Relaxed structures from a DFT study of Al on Si's site next to Al on Si's site in SiO2 (P3221)

They can include metastable forms, forms that only their symmetry keeps from distorting, and reference structures, such as a clean host or a free molecule. Many lattices were held, and may come from another functional. Learned potentials proposed many of the starting structures, and made any amorphous part.

A supercell with the defect (2 Al, 48 O and 22 Si atoms, charge -1, net moment 1 μB), relaxed in r2SCAN:
72
Lattice="0 -8.5203 -5.416 0 8.5203 -5.416 9.8384 0 -5.416" pbc="T T T"
O 8.118 0.562 -13.839
O 6.325 -1.225 -13.178
O 8.642 3.016 -13.168
Si 9.653 -4.232 -12.667
Si 7.228 -0.022 -12.617
Si 9.614 4.192 -12.601
O 8.677 -3.101 -12.062
O 6.269 1.124 -12.009
O 8.688 5.378 -11.987
O 5.706 3.635 -11.524
O 3.306 -0.556 -11.415
O 8.186 -0.575 -11.447
Si 8.728 -1.99 -10.87
Si 6.201 2.257 -10.859
Si 3.813 -1.965 -10.82
Si 8.725 6.492 -10.816
O 7.66 -6.02 -10.167
O 5.27 -1.737 -10.17
O 7.656 2.455 -10.191
O 2.72 2.621 -10.184
O 2.812 -2.504 -9.668
O 7.732 -2.484 -9.68
O 5.173 1.794 -9.702
O 0.272 1.789 -9.641
O 7.824 6.005 -9.563
Si 8.645 -6.541 -8.992
Si 1.345 -2.254 -9.039
Si 6.276 -2.282 -9.028
Si 8.666 1.965 -9.029
Si 3.724 2.065 -9.046
Si 6.32 6.259 -9.011
O 5.75 -3.688 -8.441
O 0.801 -3.624 -8.379
O 8.154 0.595 -8.355
O 3.16 0.686 -8.45
O 5.749 4.858 -8.423
O 3.829 -5.408 -7.911
O 1.369 -1.106 -7.908
O 8.746 3.124 -7.907
O 3.837 3.154 -7.859
O 6.321 -1.195 -7.827
Si 4.766 -4.257 -7.275
Si 7.24 -0.037 -7.183
Si 2.265 0.068 -7.241
Si 4.804 4.289 -7.245
O 3.843 -3.101 -6.692
O 1.266 1.213 -6.666
O 6.303 1.122 -6.572
O 3.903 5.456 -6.589
O 1.393 -7.354 -6.532
O 0.707 -4.861 -6.06
O 3.203 -0.425 -6.061
O 5.72 3.639 -6.078
O 8.187 -0.635 -6.02
O 0.659 3.639 -5.937
Al 3.914 -1.869 -5.495
Si 1.266 -6.215 -5.393
Si 1.243 2.234 -5.415
Si 6.214 2.253 -5.421
O 0.367 -1.807 -4.919
O 5.454 -1.657 -4.782
O 2.715 2.456 -4.792
O 0.379 6.727 -4.838
O 5.191 1.748 -4.285
O 2.952 -2.61 -4.168
O 0.282 1.673 -4.24
Al 1.28 -2.356 -3.575
Si 3.735 1.976 -3.633
O 0.703 -3.842 -2.955
O 3.246 0.614 -2.938
O 1.436 -1.173 -2.341
Si 2.322 0.002 -1.752

A supercell with the defect (2 Al, 48 O and 22 Si atoms, charge -1, net moment 1 μB), relaxed in HSE06:
72
Lattice="0 -8.5203 -5.416 0 8.5203 -5.416 9.8384 0 -5.416" pbc="T T T"
O 8.128 0.574 -13.831
O 6.334 -1.213 -13.189
O 8.657 3.025 -13.176
Si 9.657 -4.231 -12.667
Si 7.238 -0.02 -12.62
Si 9.624 4.191 -12.595
O 8.678 -3.11 -12.057
O 6.283 1.118 -12
O 8.699 5.369 -11.975
O 8.194 -0.584 -11.46
O 5.712 3.624 -11.537
O 3.303 -0.569 -11.418
Si 8.724 -1.995 -10.874
Si 6.198 2.255 -10.86
Si 3.808 -1.972 -10.819
Si 8.721 6.487 -10.814
O 7.646 -6.02 -10.154
O 5.254 -1.739 -10.156
O 7.64 2.456 -10.174
O 2.707 2.637 -10.167
O 2.798 -2.512 -9.681
O 7.721 -2.477 -9.691
O 0.261 1.796 -9.655
O 5.157 1.797 -9.717
O 7.812 6.006 -9.571
Si 8.644 -6.534 -8.993
Si 1.342 -2.252 -9.041
Si 6.273 -2.28 -9.029
Si 8.662 1.967 -9.027
Si 3.72 2.075 -9.046
Si 6.316 6.265 -9.011
O 5.764 -3.687 -8.439
O 0.799 -3.614 -8.373
O 3.162 0.701 -8.443
O 5.753 4.869 -8.409
O 8.158 0.602 -8.347
O 3.845 -5.407 -7.926
O 1.382 -1.101 -7.919
O 8.759 3.126 -7.912
O 3.848 3.163 -7.865
O 6.327 -1.191 -7.834
Si 4.776 -4.259 -7.283
Si 7.246 -0.04 -7.184
Si 2.271 0.069 -7.245
Si 4.813 4.288 -7.24
O 3.851 -3.118 -6.696
O 1.273 1.202 -6.66
O 6.314 1.114 -6.565
O 3.912 5.449 -6.582
O 1.412 -7.345 -6.522
O 0.712 -4.86 -6.067
O 3.205 -0.437 -6.072
O 5.722 3.625 -6.082
O 8.188 -0.648 -6.029
O 0.668 3.626 -5.941
Al 3.926 -1.877 -5.524
Si 1.266 -6.208 -5.392
Si 1.24 2.222 -5.413
Si 6.211 2.243 -5.419
O 0.357 -1.812 -4.915
O 5.437 -1.664 -4.77
O 2.703 2.442 -4.78
O 0.367 6.729 -4.827
O 0.266 1.668 -4.251
O 5.179 1.734 -4.299
O 2.937 -2.608 -4.173
Al 1.249 -2.331 -3.556
Si 3.735 1.971 -3.633
O 0.715 -3.827 -2.936
O 3.252 0.615 -2.926
O 1.425 -1.15 -2.339
Si 2.324 0.005 -1.747

A supercell with the defect (2 Al, 48 O and 22 Si atoms, charge -1, net moment 1 μB), relaxed in PBEsol:
72
Lattice="0 -8.5203 -5.416 0 8.5203 -5.416 9.8384 0 -5.416" pbc="T T T"
O 8.117 0.542 -13.853
O 6.306 -1.236 -13.169
O 8.625 3.003 -13.148
Si 9.649 -4.231 -12.664
Si 7.218 -0.021 -12.619
Si 9.608 4.195 -12.61
O 8.671 -3.083 -12.07
O 6.25 1.139 -12.029
O 8.674 5.391 -12.004
O 5.703 3.659 -11.503
O 8.174 -0.555 -11.427
O 3.303 -0.537 -11.411
Si 8.733 -1.978 -10.862
Si 6.206 2.264 -10.858
Si 3.814 -1.957 -10.823
Si 8.728 6.498 -10.817
O 7.676 -6.007 -10.178
O 5.286 -1.722 -10.188
O 7.676 2.466 -10.207
O 2.741 2.62 -10.205
O 2.829 -2.506 -9.651
O 7.746 -2.496 -9.664
O 5.194 1.781 -9.684
O 0.288 1.776 -9.626
O 7.84 5.993 -9.55
Si 8.648 -6.546 -8.989
Si 1.347 -2.258 -9.035
Si 6.276 -2.282 -9.03
Si 8.672 1.962 -9.028
Si 3.728 2.053 -9.047
Si 6.321 6.251 -9.015
O 5.737 -3.701 -8.456
O 3.157 0.66 -8.468
O 0.802 -3.646 -8.395
O 8.156 0.576 -8.372
O 5.749 4.837 -8.438
O 3.814 -5.426 -7.885
O 1.352 -1.12 -7.882
O 8.728 3.115 -7.886
O 6.304 -1.202 -7.814
O 3.82 3.136 -7.841
Si 4.758 -4.258 -7.272
Si 7.234 -0.036 -7.183
Si 2.265 0.064 -7.235
Si 4.793 4.288 -7.248
O 3.828 -3.081 -6.71
O 1.26 1.224 -6.676
O 1.37 -7.345 -6.552
O 6.289 1.138 -6.59
O 3.882 5.463 -6.602
O 5.714 3.66 -6.062
O 0.709 -4.841 -6.043
O 8.187 -0.614 -6.005
O 3.216 -0.409 -6.046
O 0.665 3.665 -5.933
Al 3.893 -1.878 -5.457
Si 1.269 -6.212 -5.393
Si 1.252 2.249 -5.417
Si 6.217 2.261 -5.42
O 0.383 -1.777 -4.92
O 5.478 -1.653 -4.809
O 2.737 2.481 -4.808
O 0.394 6.74 -4.848
O 5.209 1.737 -4.266
O 0.305 1.676 -4.225
O 2.974 -2.616 -4.146
Al 1.318 -2.373 -3.591
Si 3.736 1.97 -3.634
O 0.686 -3.86 -2.991
O 3.228 0.592 -2.965
O 1.407 -1.196 -2.319
Si 2.306 -0.002 -1.758

A supercell with the defect (2 Al, 48 O and 22 Si atoms, charge -1, net moment 1 μB), relaxed in RPBE:
72
Lattice="0 -8.5203 -5.416 0 8.5203 -5.416 9.8384 0 -5.416" pbc="T T T"
O 8.116 0.53 -13.869
O 6.288 -1.237 -13.164
O 8.621 2.996 -13.144
Si 9.646 -4.234 -12.655
Si 7.209 -0.017 -12.624
Si 9.608 4.196 -12.61
O 8.659 -3.081 -12.071
O 6.24 1.154 -12.041
O 8.663 5.399 -12.018
O 5.701 3.679 -11.479
O 3.3 -0.523 -11.406
O 8.17 -0.54 -11.423
Si 8.733 -1.969 -10.861
Si 6.214 2.272 -10.853
Si 3.809 -1.953 -10.825
Si 8.725 6.503 -10.82
O 7.698 -5.994 -10.194
O 5.293 -1.722 -10.202
O 7.695 2.48 -10.212
O 2.765 2.62 -10.215
O 5.218 1.765 -9.666
O 2.833 -2.512 -9.642
O 7.757 -2.497 -9.648
O 0.307 1.759 -9.623
O 7.842 5.982 -9.548
Si 8.657 -6.552 -8.995
Si 1.343 -2.262 -9.031
Si 6.273 -2.287 -9.029
Si 3.739 2.038 -9.044
Si 8.682 1.957 -9.025
Si 6.316 6.246 -9.016
O 5.736 -3.715 -8.458
O 3.161 0.635 -8.481
O 0.8 -3.664 -8.401
O 8.159 0.555 -8.391
O 5.741 4.823 -8.444
O 3.809 -5.448 -7.866
O 1.333 -1.127 -7.867
O 8.722 3.097 -7.861
O 6.279 -1.201 -7.807
O 3.811 3.117 -7.824
Si 4.75 -4.263 -7.266
Si 7.226 -0.032 -7.19
Si 2.259 0.064 -7.234
Si 4.781 4.286 -7.243
O 3.802 -3.085 -6.719
O 1.255 1.237 -6.685
O 1.363 -7.325 -6.576
O 6.282 1.158 -6.611
O 3.854 5.465 -6.613
O 0.72 -4.819 -6.023
O 8.182 -0.598 -6
O 3.214 -0.395 -6.038
O 5.713 3.683 -6.043
O 0.671 3.684 -5.922
Al 3.893 -1.874 -5.468
Si 1.281 -6.206 -5.394
Si 1.263 2.26 -5.415
Si 6.226 2.271 -5.421
O 0.39 -1.759 -4.929
O 0.397 6.75 -4.851
O 5.48 -1.647 -4.815
O 2.759 2.497 -4.817
O 5.231 1.727 -4.256
O 0.326 1.674 -4.213
O 2.975 -2.629 -4.146
Al 1.308 -2.37 -3.588
Si 3.747 1.959 -3.635
O 0.693 -3.873 -2.997
O 3.231 0.566 -2.988
O 1.381 -1.194 -2.307
Si 2.298 -0.001 -1.765
